Relaxed structures from a DFT study of these cases:
- a 2-atom Ti cluster on bare TiC(100)
- a single Ti adatom on bare TiC(100)
- a 3-atom Ti cluster on bare TiC(100)
- a 4-atom Ti cluster on bare TiC(100)
- a 5-atom Ti cluster on bare TiC(100)
- a 6-atom Ti cluster on bare TiC(100)

They can include metastable forms and reference structures, such as a clean host or a free molecule. Learned potentials proposed many of the starting structures, and made any amorphous part.

A slab (C52Ti57, net moment 4.1 μB), relaxed in RPBE with the first 52 atoms held:
109
Lattice="11.0156 0 0 0 11.0156 0 0 0 25" pbc="T T F"
C 0 0 2
Ti 2.118 0.424 2
C 4.237 0.847 2
Ti 6.355 1.271 2
C 8.474 1.695 2
Ti 10.592 2.118 2
C 1.695 2.542 2
Ti 3.813 2.966 2
C 5.932 3.389 2
Ti 8.05 3.813 2
C 10.168 4.237 2
Ti 1.271 4.66 2
C 3.389 5.084 2
Ti 5.508 5.508 2
C 7.626 5.932 2
Ti 9.745 6.355 2
C 0.847 6.779 2
Ti 2.966 7.202 2
C 5.084 7.626 2
Ti 7.202 8.05 2
C 9.321 8.474 2
Ti 0.424 8.897 2
C 2.542 9.321 2
Ti 4.66 9.745 2
C 6.779 10.168 2
Ti 8.897 10.592 2
Ti 0 0 4.16
C 2.118 0.424 4.16
Ti 4.237 0.847 4.16
C 6.355 1.271 4.16
Ti 8.474 1.695 4.16
C 10.592 2.118 4.16
Ti 1.695 2.542 4.16
C 3.813 2.966 4.16
Ti 5.932 3.389 4.16
C 8.05 3.813 4.16
Ti 10.168 4.237 4.16
C 1.271 4.66 4.16
Ti 3.389 5.084 4.16
C 5.508 5.508 4.16
Ti 7.626 5.932 4.16
C 9.745 6.355 4.16
Ti 0.847 6.779 4.16
C 2.966 7.202 4.16
Ti 5.084 7.626 4.16
C 7.202 8.05 4.16
Ti 9.321 8.474 4.16
C 0.424 8.897 4.16
Ti 2.542 9.321 4.16
C 4.66 9.745 4.16
Ti 6.779 10.168 4.16
C 8.897 10.592 4.16
Ti 2.118 0.427 6.329
Ti 6.353 1.265 6.306
Ti 10.595 2.119 6.329
Ti 3.81 2.965 6.329
Ti 8.053 3.819 6.306
Ti 1.271 4.657 6.329
Ti 5.511 5.514 6.311
Ti 9.738 6.359 6.311
Ti 2.972 7.2 6.306
Ti 7.202 8.05 6.315
Ti 0.417 8.9 6.306
Ti 4.667 9.741 6.312
Ti 8.894 10.585 6.312
C 4.241 0.845 6.365
C 8.472 1.692 6.352
C 1.695 2.542 6.382
C 5.933 3.392 6.352
C 10.164 4.239 6.365
C 3.392 5.088 6.365
C 7.624 5.934 6.35
C 0.845 6.78 6.352
C 5.086 7.628 6.35
C 9.319 8.472 6.35
C 2.544 9.319 6.352
C 6.781 10.166 6.35
C 11.013 11.011 6.365
Ti 8.426 1.68 8.42
Ti 5.979 3.404 8.42
Ti 7.617 5.948 8.448
Ti 0.833 6.827 8.42
Ti 5.101 7.636 8.448
Ti 9.305 8.464 8.448
Ti 2.557 9.273 8.42
Ti 6.788 10.152 8.448
Ti 4.3 0.802 8.464
Ti 1.695 2.542 8.502
Ti 10.105 4.282 8.464
Ti 3.434 5.147 8.464
Ti 10.971 10.953 8.464
C 2.124 0.395 8.64
C 6.366 1.266 8.584
C 10.563 2.113 8.64
C 3.842 2.971 8.639
C 8.039 3.818 8.583
C 1.266 4.689 8.64
C 5.519 5.52 8.591
C 9.732 6.367 8.591
C 2.971 7.213 8.584
C 7.202 8.05 8.578
C 0.418 8.886 8.583
C 4.673 9.733 8.591
C 8.886 10.579 8.591
Ti 2.124 0.416 10.6
Ti 10.585 2.113 10.6
Ti 3.821 2.971 10.6
Ti 1.266 4.668 10.6
Ti 1.695 2.542 11.898

A slab (C52Ti57, net moment 3.4 μB), relaxed in PBEsol with the first 52 atoms held:
109
Lattice="11.0156 0 0 0 11.0156 0 0 0 25" pbc="T T F"
C 0 0 2
Ti 2.118 0.424 2
C 4.237 0.847 2
Ti 6.355 1.271 2
C 8.474 1.695 2
Ti 10.592 2.118 2
C 1.695 2.542 2
Ti 3.813 2.966 2
C 5.932 3.389 2
Ti 8.05 3.813 2
C 10.168 4.237 2
Ti 1.271 4.66 2
C 3.389 5.084 2
Ti 5.508 5.508 2
C 7.626 5.932 2
Ti 9.745 6.355 2
C 0.847 6.779 2
Ti 2.966 7.202 2
C 5.084 7.626 2
Ti 7.202 8.05 2
C 9.321 8.474 2
Ti 0.424 8.897 2
C 2.542 9.321 2
Ti 4.66 9.745 2
C 6.779 10.168 2
Ti 8.897 10.592 2
Ti 0 0 4.16
C 2.118 0.424 4.16
Ti 4.237 0.847 4.16
C 6.355 1.271 4.16
Ti 8.474 1.695 4.16
C 10.592 2.118 4.16
Ti 1.695 2.542 4.16
C 3.813 2.966 4.16
Ti 5.932 3.389 4.16
C 8.05 3.813 4.16
Ti 10.168 4.237 4.16
C 1.271 4.66 4.16
Ti 3.389 5.084 4.16
C 5.508 5.508 4.16
Ti 7.626 5.932 4.16
C 9.745 6.355 4.16
Ti 0.847 6.779 4.16
C 2.966 7.202 4.16
Ti 5.084 7.626 4.16
C 7.202 8.05 4.16
Ti 9.321 8.474 4.16
C 0.424 8.897 4.16
Ti 2.542 9.321 4.16
C 4.66 9.745 4.16
Ti 6.779 10.168 4.16
C 8.897 10.592 4.16
Ti 2.118 0.426 6.279
C 4.242 0.844 6.31
Ti 6.353 1.264 6.263
C 8.471 1.693 6.299
Ti 10.594 2.119 6.279
C 1.695 2.542 6.319
Ti 3.811 2.966 6.279
C 5.934 3.391 6.299
Ti 8.052 3.82 6.263
C 10.163 4.24 6.31
Ti 1.271 4.658 6.279
C 3.393 5.089 6.31
Ti 5.511 5.515 6.267
C 7.624 5.934 6.298
Ti 9.737 6.359 6.267
C 0.845 6.781 6.299
Ti 2.972 7.2 6.263
C 5.086 7.628 6.298
Ti 7.202 8.05 6.27
C 9.319 8.472 6.298
Ti 0.417 8.899 6.263
C 2.544 9.319 6.299
Ti 4.668 9.741 6.267
C 6.781 10.166 6.298
Ti 8.894 10.585 6.267
C 11.012 11.01 6.31
Ti 8.428 1.681 8.33
Ti 5.977 3.403 8.33
Ti 0.834 6.824 8.33
Ti 2.555 9.276 8.33
Ti 4.297 0.804 8.37
Ti 1.695 2.542 8.405
Ti 10.108 4.28 8.37
Ti 3.433 5.144 8.37
Ti 7.617 5.947 8.354
Ti 5.099 7.635 8.354
Ti 9.306 8.465 8.354
Ti 6.788 10.153 8.354
Ti 10.972 10.956 8.37
C 2.124 0.395 8.507
C 6.366 1.266 8.476
C 10.563 2.113 8.506
C 3.842 2.971 8.507
C 8.039 3.818 8.475
C 1.265 4.689 8.507
C 5.52 5.52 8.481
C 9.733 6.367 8.481
C 2.971 7.213 8.476
C 7.202 8.05 8.469
C 0.419 8.887 8.475
C 4.673 9.733 8.481
C 8.885 10.58 8.481
Ti 2.115 0.441 10.437
Ti 10.61 2.121 10.437
Ti 3.795 2.963 10.437
Ti 1.273 4.642 10.437
Ti 1.695 2.542 11.623

A slab (C52Ti58, net moment 7.5 μB), relaxed in r2SCAN+rVV10 with the first 52 atoms held:
110
Lattice="11.0156 0 0 0 11.0156 0 0 0 25" pbc="T T F"
C 0 0 2
Ti 2.118 0.424 2
C 4.237 0.847 2
Ti 6.355 1.271 2
C 8.474 1.695 2
Ti 10.592 2.118 2
C 1.695 2.542 2
Ti 3.813 2.966 2
C 5.932 3.389 2
Ti 8.05 3.813 2
C 10.168 4.237 2
Ti 1.271 4.66 2
C 3.389 5.084 2
Ti 5.508 5.508 2
C 7.626 5.932 2
Ti 9.745 6.355 2
C 0.847 6.779 2
Ti 2.966 7.202 2
C 5.084 7.626 2
Ti 7.202 8.05 2
C 9.321 8.474 2
Ti 0.424 8.897 2
C 2.542 9.321 2
Ti 4.66 9.745 2
C 6.779 10.168 2
Ti 8.897 10.592 2
Ti 0 0 4.16
C 2.118 0.424 4.16
Ti 4.237 0.847 4.16
C 6.355 1.271 4.16
Ti 8.474 1.695 4.16
C 10.592 2.118 4.16
Ti 1.695 2.542 4.16
C 3.813 2.966 4.16
Ti 5.932 3.389 4.16
C 8.05 3.813 4.16
Ti 10.168 4.237 4.16
C 1.271 4.66 4.16
Ti 3.389 5.084 4.16
C 5.508 5.508 4.16
Ti 7.626 5.932 4.16
C 9.745 6.355 4.16
Ti 0.847 6.779 4.16
C 2.966 7.202 4.16
Ti 5.084 7.626 4.16
C 7.202 8.05 4.16
Ti 9.321 8.474 4.16
C 0.424 8.897 4.16
Ti 2.542 9.321 4.16
C 4.66 9.745 4.16
Ti 6.779 10.168 4.16
C 8.897 10.592 4.16
Ti 8.054 3.817 6.21
Ti 5.509 5.507 6.221
Ti 2.118 0.431 6.304
C 4.23 0.847 6.345
Ti 6.346 1.246 6.276
C 8.48 1.694 6.274
Ti 10.598 2.122 6.289
Ti 3.807 2.973 6.294
C 5.94 3.405 6.288
C 10.162 4.237 6.341
Ti 1.274 4.667 6.284
C 3.402 5.088 6.345
Ti 9.749 6.36 6.284
C 0.844 6.788 6.321
Ti 2.974 7.209 6.297
Ti 7.19 8.049 6.301
C 9.322 8.477 6.333
Ti 0.427 8.901 6.291
C 2.545 9.323 6.327
Ti 4.653 9.74 6.292
C 6.778 10.155 6.34
Ti 8.907 10.573 6.272
C 0 0.008 6.351
C 1.694 2.549 6.355
C 7.61 5.913 6.355
C 5.085 7.61 6.362
Ti 8.494 1.615 8.281
Ti 5.934 3.323 8.313
Ti 4.209 0.812 8.418
Ti 1.689 2.555 8.433
Ti 10.232 4.314 8.393
Ti 3.317 5.154 8.406
Ti 7.66 6.03 8.42
Ti 0.847 6.818 8.382
Ti 9.341 8.466 8.395
Ti 2.535 9.324 8.392
Ti 6.747 10.133 8.411
Ti 0.053 11.003 8.427
C 2.121 0.424 8.51
C 6.355 1.262 8.485
C 1.258 4.695 8.513
C 9.718 6.366 8.513
C 2.962 7.211 8.509
Ti 5.056 7.669 8.466
C 7.197 8.021 8.514
C 0.431 8.905 8.517
C 4.66 9.714 8.531
C 10.585 2.167 8.688
C 3.809 2.984 8.655
C 8.9 10.57 8.65
C 8.015 3.592 9.155
C 5.542 5.313 9.253
Ti 6.753 1.869 10.445
Ti 9.433 2.624 10.518
Ti 4.529 3.732 10.457
Ti 8.76 0.075 10.64
Ti 7.026 4.547 10.651
Ti 7.878 2.465 12.641

A slab (C52Ti58, net moment 4.3 μB), relaxed in r2SCAN+rVV10 with the first 52 atoms held:
110
Lattice="11.0156 0 0 0 11.0156 0 0 0 25" pbc="T T F"
C 0 0 2
Ti 2.118 0.424 2
C 4.237 0.847 2
Ti 6.355 1.271 2
C 8.474 1.695 2
Ti 10.592 2.118 2
C 1.695 2.542 2
Ti 3.813 2.966 2
C 5.932 3.389 2
Ti 8.05 3.813 2
C 10.168 4.237 2
Ti 1.271 4.66 2
C 3.389 5.084 2
Ti 5.508 5.508 2
C 7.626 5.932 2
Ti 9.745 6.355 2
C 0.847 6.779 2
Ti 2.966 7.202 2
C 5.084 7.626 2
Ti 7.202 8.05 2
C 9.321 8.474 2
Ti 0.424 8.897 2
C 2.542 9.321 2
Ti 4.66 9.745 2
C 6.779 10.168 2
Ti 8.897 10.592 2
Ti 0 0 4.16
C 2.118 0.424 4.16
Ti 4.237 0.847 4.16
C 6.355 1.271 4.16
Ti 8.474 1.695 4.16
C 10.592 2.118 4.16
Ti 1.695 2.542 4.16
C 3.813 2.966 4.16
Ti 5.932 3.389 4.16
C 8.05 3.813 4.16
Ti 10.168 4.237 4.16
C 1.271 4.66 4.16
Ti 3.389 5.084 4.16
C 5.508 5.508 4.16
Ti 7.626 5.932 4.16
C 9.745 6.355 4.16
Ti 0.847 6.779 4.16
C 2.966 7.202 4.16
Ti 5.084 7.626 4.16
C 7.202 8.05 4.16
Ti 9.321 8.474 4.16
C 0.424 8.897 4.16
Ti 2.542 9.321 4.16
C 4.66 9.745 4.16
Ti 6.779 10.168 4.16
C 8.897 10.592 4.16
Ti 6.351 1.274 6.227
Ti 3.81 2.975 6.205
Ti 1.267 4.664 6.219
Ti 2.106 0.419 6.284
C 4.249 0.863 6.288
Ti 10.583 2.115 6.289
C 1.692 2.563 6.295
Ti 8.029 3.803 6.284
C 10.165 4.242 6.313
Ti 5.505 5.513 6.29
C 7.628 5.938 6.343
Ti 9.753 6.352 6.284
C 0.849 6.767 6.342
Ti 2.973 7.208 6.293
C 5.09 7.627 6.337
Ti 7.219 8.036 6.285
C 9.334 8.463 6.346
Ti 0.425 8.904 6.289
C 2.551 9.322 6.346
Ti 4.674 9.742 6.288
C 6.785 10.18 6.333
Ti 8.904 10.597 6.298
C 0.001 0.002 6.351
C 8.456 1.684 6.367
C 5.916 3.371 6.353
C 3.376 5.066 6.371
Ti 4.191 0.834 8.309
Ti 1.657 2.532 8.33
Ti 5.975 3.461 8.422
Ti 10.037 4.22 8.353
Ti 7.611 5.949 8.412
Ti 0.894 6.862 8.4
Ti 5.116 7.632 8.399
Ti 9.349 8.474 8.414
Ti 2.549 9.317 8.415
Ti 6.872 10.112 8.378
Ti 11.013 10.992 8.433
Ti 8.469 1.672 8.459
C 7.998 3.8 8.505
Ti 3.443 5.173 8.453
C 5.501 5.508 8.529
C 2.988 7.194 8.518
C 7.223 8.055 8.525
C 0.453 8.891 8.523
C 8.917 10.575 8.517
C 2.128 0.452 8.559
C 10.542 2.132 8.612
C 4.684 9.752 8.611
C 9.773 6.326 8.716
C 6.23 1.201 9.113
C 3.665 2.83 9.223
C 1.161 4.537 9.194
Ti 5.142 10.618 10.43
Ti 2.608 1.169 10.518
Ti 0.11 2.774 10.521
Ti 10.83 5.548 10.465
Ti 5.078 2.168 10.607
Ti 2.45 3.814 10.709

A slab (C52Ti58, net moment 0.9 μB), relaxed in r2SCAN+rVV10 with the first 52 atoms held:
110
Lattice="11.0156 0 0 0 11.0156 0 0 0 25" pbc="T T F"
C 0 0 2
Ti 2.118 0.424 2
C 4.237 0.847 2
Ti 6.355 1.271 2
C 8.474 1.695 2
Ti 10.592 2.118 2
C 1.695 2.542 2
Ti 3.813 2.966 2
C 5.932 3.389 2
Ti 8.05 3.813 2
C 10.168 4.237 2
Ti 1.271 4.66 2
C 3.389 5.084 2
Ti 5.508 5.508 2
C 7.626 5.932 2
Ti 9.745 6.355 2
C 0.847 6.779 2
Ti 2.966 7.202 2
C 5.084 7.626 2
Ti 7.202 8.05 2
C 9.321 8.474 2
Ti 0.424 8.897 2
C 2.542 9.321 2
Ti 4.66 9.745 2
C 6.779 10.168 2
Ti 8.897 10.592 2
Ti 0 0 4.16
C 2.118 0.424 4.16
Ti 4.237 0.847 4.16
C 6.355 1.271 4.16
Ti 8.474 1.695 4.16
C 10.592 2.118 4.16
Ti 1.695 2.542 4.16
C 3.813 2.966 4.16
Ti 5.932 3.389 4.16
C 8.05 3.813 4.16
Ti 10.168 4.237 4.16
C 1.271 4.66 4.16
Ti 3.389 5.084 4.16
C 5.508 5.508 4.16
Ti 7.626 5.932 4.16
C 9.745 6.355 4.16
Ti 0.847 6.779 4.16
C 2.966 7.202 4.16
Ti 5.084 7.626 4.16
C 7.202 8.05 4.16
Ti 9.321 8.474 4.16
C 0.424 8.897 4.16
Ti 2.542 9.321 4.16
C 4.66 9.745 4.16
Ti 6.779 10.168 4.16
C 8.897 10.592 4.16
Ti 8.051 3.804 6.217
C 0.004 0.008 6.342
Ti 2.111 0.423 6.297
C 4.243 0.843 6.342
Ti 6.358 1.272 6.283
C 8.471 1.703 6.335
Ti 10.595 2.115 6.277
C 1.688 2.536 6.332
Ti 3.794 2.956 6.278
C 5.936 3.385 6.316
C 10.163 4.227 6.312
Ti 1.286 4.661 6.277
C 3.388 5.086 6.326
Ti 5.495 5.513 6.282
C 7.626 5.928 6.285
Ti 9.749 6.362 6.285
C 0.847 6.784 6.327
Ti 2.968 7.207 6.291
C 5.086 7.623 6.349
Ti 7.2 8.058 6.285
C 9.32 8.473 6.349
Ti 0.428 8.898 6.294
C 2.542 9.322 6.328
Ti 4.661 9.751 6.305
Ti 8.902 10.578 6.295
C 6.776 10.168 6.356
Ti 10.274 4.234 8.349
Ti 7.605 5.963 8.306
Ti 4.202 0.833 8.415
Ti 8.528 1.582 8.402
Ti 1.705 2.538 8.412
Ti 5.801 3.38 8.353
Ti 3.36 5.086 8.398
Ti 0.88 6.791 8.389
Ti 5.029 7.633 8.425
Ti 9.368 8.499 8.433
Ti 2.538 9.322 8.396
Ti 6.767 10.165 8.432
Ti 0.029 11.002 8.422
C 2.125 0.426 8.52
C 3.792 2.96 8.493
C 1.282 4.659 8.491
C 2.959 7.203 8.508
C 0.428 8.904 8.517
C 4.656 9.744 8.522
C 8.909 10.581 8.503
C 5.503 5.474 8.611
C 9.765 6.315 8.571
C 6.379 1.305 8.719
C 10.559 2.144 8.707
C 7.2 8.052 8.671
C 8.027 3.91 9.236
Ti 6.563 4.948 10.51
Ti 9.245 5.766 10.5
Ti 6.946 2.25 10.556
Ti 9.317 3.048 10.621
Ti 7.325 7.497 10.639
Ti 7.926 4.607 12.631

A slab (C52Ti58, net moment 5.1 μB), relaxed in r2SCAN+rVV10 with the first 52 atoms held:
110
Lattice="11.0156 0 0 0 11.0156 0 0 0 25" pbc="T T F"
C 0 0 2
Ti 2.118 0.424 2
C 4.237 0.847 2
Ti 6.355 1.271 2
C 8.474 1.695 2
Ti 10.592 2.118 2
C 1.695 2.542 2
Ti 3.813 2.966 2
C 5.932 3.389 2
Ti 8.05 3.813 2
C 10.168 4.237 2
Ti 1.271 4.66 2
C 3.389 5.084 2
Ti 5.508 5.508 2
C 7.626 5.932 2
Ti 9.745 6.355 2
C 0.847 6.779 2
Ti 2.966 7.202 2
C 5.084 7.626 2
Ti 7.202 8.05 2
C 9.321 8.474 2
Ti 0.424 8.897 2
C 2.542 9.321 2
Ti 4.66 9.745 2
C 6.779 10.168 2
Ti 8.897 10.592 2
Ti 0 0 4.16
C 2.118 0.424 4.16
Ti 4.237 0.847 4.16
C 6.355 1.271 4.16
Ti 8.474 1.695 4.16
C 10.592 2.118 4.16
Ti 1.695 2.542 4.16
C 3.813 2.966 4.16
Ti 5.932 3.389 4.16
C 8.05 3.813 4.16
Ti 10.168 4.237 4.16
C 1.271 4.66 4.16
Ti 3.389 5.084 4.16
C 5.508 5.508 4.16
Ti 7.626 5.932 4.16
C 9.745 6.355 4.16
Ti 0.847 6.779 4.16
C 2.966 7.202 4.16
Ti 5.084 7.626 4.16
C 7.202 8.05 4.16
Ti 9.321 8.474 4.16
C 0.424 8.897 4.16
Ti 2.542 9.321 4.16
C 4.66 9.745 4.16
Ti 6.779 10.168 4.16
C 8.897 10.592 4.16
Ti 2.96 7.196 6.2
Ti 4.66 9.745 6.204
Ti 2.131 0.415 6.307
C 4.244 0.834 6.337
Ti 6.368 1.28 6.278
C 8.481 1.702 6.324
Ti 10.6 2.12 6.298
Ti 3.816 2.957 6.269
C 5.938 3.401 6.328
Ti 8.05 3.817 6.287
C 10.173 4.234 6.34
Ti 1.264 4.649 6.274
C 3.379 5.085 6.315
Ti 5.505 5.513 6.287
Ti 9.721 6.353 6.281
C 0.852 6.773 6.319
C 5.061 7.639 6.323
Ti 7.19 8.065 6.305
C 9.316 8.48 6.348
Ti 0.424 8.893 6.29
C 2.561 9.304 6.324
C 6.767 10.171 6.342
Ti 8.913 10.598 6.286
C 1.696 2.536 6.35
C 7.617 5.941 6.353
C 0.007 11.007 6.359
Ti 10.993 0.024 8.426
Ti 4.315 0.934 8.392
Ti 8.492 1.724 8.387
Ti 1.688 2.517 8.424
Ti 5.968 3.385 8.389
Ti 10.143 4.213 8.411
Ti 3.381 4.96 8.355
Ti 7.645 5.919 8.419
Ti 0.728 6.717 8.358
Ti 5.091 7.621 8.391
Ti 9.295 8.483 8.411
Ti 2.527 9.325 8.392
Ti 6.85 10.282 8.4
C 6.378 1.308 8.496
C 10.601 2.107 8.519
C 3.836 2.943 8.506
C 8.056 3.828 8.522
C 9.718 6.353 8.506
C 8.892 10.611 8.527
C 2.158 0.414 8.645
C 5.457 5.514 8.637
C 7.183 8.086 8.641
C 0.435 8.854 8.643
C 1.274 4.653 8.687
C 2.916 7.13 9.319
C 4.609 9.667 9.317
Ti 1.942 5.671 10.514
Ti 4.747 5.963 10.52
Ti 1.135 8.373 10.524
Ti 6.247 8.642 10.481
Ti 3.029 10.784 10.484
Ti 3.716 8.332 10.835

A slab (C52Ti58, net moment 2.1 μB), relaxed in RPBE with the first 52 atoms held:
110
Lattice="11.0156 0 0 0 11.0156 0 0 0 25" pbc="T T F"
C 0 0 2
Ti 2.118 0.424 2
C 4.237 0.847 2
Ti 6.355 1.271 2
C 8.474 1.695 2
Ti 10.592 2.118 2
C 1.695 2.542 2
Ti 3.813 2.966 2
C 5.932 3.389 2
Ti 8.05 3.813 2
C 10.168 4.237 2
Ti 1.271 4.66 2
C 3.389 5.084 2
Ti 5.508 5.508 2
C 7.626 5.932 2
Ti 9.745 6.355 2
C 0.847 6.779 2
Ti 2.966 7.202 2
C 5.084 7.626 2
Ti 7.202 8.05 2
C 9.321 8.474 2
Ti 0.424 8.897 2
C 2.542 9.321 2
Ti 4.66 9.745 2
C 6.779 10.168 2
Ti 8.897 10.592 2
Ti 0 0 4.16
C 2.118 0.424 4.16
Ti 4.237 0.847 4.16
C 6.355 1.271 4.16
Ti 8.474 1.695 4.16
C 10.592 2.118 4.16
Ti 1.695 2.542 4.16
C 3.813 2.966 4.16
Ti 5.932 3.389 4.16
C 8.05 3.813 4.16
Ti 10.168 4.237 4.16
C 1.271 4.66 4.16
Ti 3.389 5.084 4.16
C 5.508 5.508 4.16
Ti 7.626 5.932 4.16
C 9.745 6.355 4.16
Ti 0.847 6.779 4.16
C 2.966 7.202 4.16
Ti 5.084 7.626 4.16
C 7.202 8.05 4.16
Ti 9.321 8.474 4.16
C 0.424 8.897 4.16
Ti 2.542 9.321 4.16
C 4.66 9.745 4.16
Ti 6.779 10.168 4.16
C 8.897 10.592 4.16
Ti 6.352 1.271 6.236
Ti 3.808 2.974 6.228
Ti 1.267 4.664 6.238
Ti 2.109 0.426 6.315
C 4.25 0.863 6.324
Ti 10.588 2.115 6.317
C 1.694 2.562 6.332
Ti 8.027 3.802 6.315
C 10.164 4.242 6.338
Ti 5.505 5.51 6.32
Ti 9.752 6.353 6.304
Ti 2.973 7.207 6.322
Ti 7.219 8.036 6.316
Ti 0.426 8.902 6.319
Ti 4.674 9.747 6.315
Ti 8.904 10.597 6.327
C 0.003 0.004 6.38
C 8.457 1.684 6.396
C 5.913 3.37 6.39
C 3.376 5.068 6.401
C 7.628 5.937 6.372
C 0.849 6.768 6.373
C 5.09 7.63 6.368
C 9.335 8.463 6.376
C 2.552 9.326 6.377
C 6.783 10.182 6.364
Ti 4.19 0.862 8.381
Ti 1.662 2.552 8.411
Ti 10.041 4.218 8.397
Ti 6.883 10.113 8.443
Ti 8.473 1.674 8.514
Ti 5.962 3.454 8.491
Ti 3.445 5.167 8.511
Ti 7.61 5.945 8.471
Ti 0.898 6.86 8.466
Ti 5.116 7.63 8.455
Ti 9.355 8.475 8.473
Ti 2.545 9.324 8.466
Ti 0.002 11.001 8.484
C 2.123 0.453 8.644
C 7.995 3.795 8.568
C 5.503 5.508 8.596
C 2.986 7.193 8.59
C 7.225 8.054 8.595
C 0.453 8.891 8.592
C 8.921 10.573 8.587
C 10.537 2.135 8.695
C 4.68 9.756 8.709
C 9.776 6.31 8.846
C 6.228 1.165 9.305
C 1.13 4.527 9.342
C 3.665 2.826 9.351
Ti 5.163 10.607 10.498
Ti 2.629 1.19 10.618
Ti 0.072 2.85 10.624
Ti 10.821 5.54 10.576
Ti 5.104 2.172 10.745
Ti 2.48 3.852 10.822

A slab (C52Ti58), relaxed in PBEsol with the first 52 atoms held:
110
Lattice="11.0156 0 0 0 11.0156 0 0 0 25" pbc="T T F"
C 0 0 2
Ti 2.118 0.424 2
C 4.237 0.847 2
Ti 6.355 1.271 2
C 8.474 1.695 2
Ti 10.592 2.118 2
C 1.695 2.542 2
Ti 3.813 2.966 2
C 5.932 3.389 2
Ti 8.05 3.813 2
C 10.168 4.237 2
Ti 1.271 4.66 2
C 3.389 5.084 2
Ti 5.508 5.508 2
C 7.626 5.932 2
Ti 9.745 6.355 2
C 0.847 6.779 2
Ti 2.966 7.202 2
C 5.084 7.626 2
Ti 7.202 8.05 2
C 9.321 8.474 2
Ti 0.424 8.897 2
C 2.542 9.321 2
Ti 4.66 9.745 2
C 6.779 10.168 2
Ti 8.897 10.592 2
Ti 0 0 4.16
C 2.118 0.424 4.16
Ti 4.237 0.847 4.16
C 6.355 1.271 4.16
Ti 8.474 1.695 4.16
C 10.592 2.118 4.16
Ti 1.695 2.542 4.16
C 3.813 2.966 4.16
Ti 5.932 3.389 4.16
C 8.05 3.813 4.16
Ti 10.168 4.237 4.16
C 1.271 4.66 4.16
Ti 3.389 5.084 4.16
C 5.508 5.508 4.16
Ti 7.626 5.932 4.16
C 9.745 6.355 4.16
Ti 0.847 6.779 4.16
C 2.966 7.202 4.16
Ti 5.084 7.626 4.16
C 7.202 8.05 4.16
Ti 9.321 8.474 4.16
C 0.424 8.897 4.16
Ti 2.542 9.321 4.16
C 4.66 9.745 4.16
Ti 6.779 10.168 4.16
C 8.897 10.592 4.16
Ti 6.352 1.269 6.211
Ti 3.806 2.976 6.199
Ti 1.265 4.664 6.211
C 0.001 0.004 6.321
Ti 2.105 0.421 6.263
C 4.25 0.862 6.252
C 8.458 1.684 6.339
Ti 10.585 2.112 6.266
C 1.691 2.561 6.267
C 5.912 3.373 6.327
Ti 8.025 3.802 6.265
C 10.162 4.242 6.275
C 3.378 5.072 6.338
Ti 5.509 5.513 6.271
C 7.63 5.937 6.317
Ti 9.754 6.353 6.267
C 0.852 6.771 6.312
Ti 2.976 7.212 6.271
C 5.092 7.632 6.314
Ti 7.223 8.035 6.272
C 9.337 8.464 6.322
Ti 0.427 8.903 6.272
C 2.553 9.326 6.32
Ti 4.676 9.744 6.268
C 6.784 10.181 6.309
Ti 8.904 10.596 6.279
Ti 4.176 0.855 8.259
Ti 1.656 2.533 8.3
Ti 10.038 4.211 8.293
Ti 8.475 1.678 8.415
Ti 5.959 3.466 8.381
Ti 3.45 5.176 8.399
Ti 7.613 5.944 8.377
Ti 0.915 6.869 8.363
Ti 5.122 7.633 8.364
Ti 9.36 8.478 8.379
Ti 2.546 9.333 8.374
Ti 6.885 10.113 8.35
Ti 0.001 11.004 8.384
C 2.116 0.448 8.534
C 7.997 3.796 8.468
C 5.51 5.524 8.485
C 2.99 7.203 8.486
C 7.231 8.053 8.486
C 0.455 8.899 8.483
C 8.924 10.573 8.482
C 10.537 2.135 8.586
C 4.682 9.755 8.594
C 9.789 6.298 8.713
C 6.213 1.17 9.105
C 3.677 2.826 9.124
C 1.146 4.53 9.134
Ti 5.14 10.673 10.32
Ti 0.115 2.952 10.449
Ti 10.875 5.576 10.386
Ti 2.714 1.26 10.451
Ti 5.142 2.233 10.526
Ti 2.529 3.877 10.592
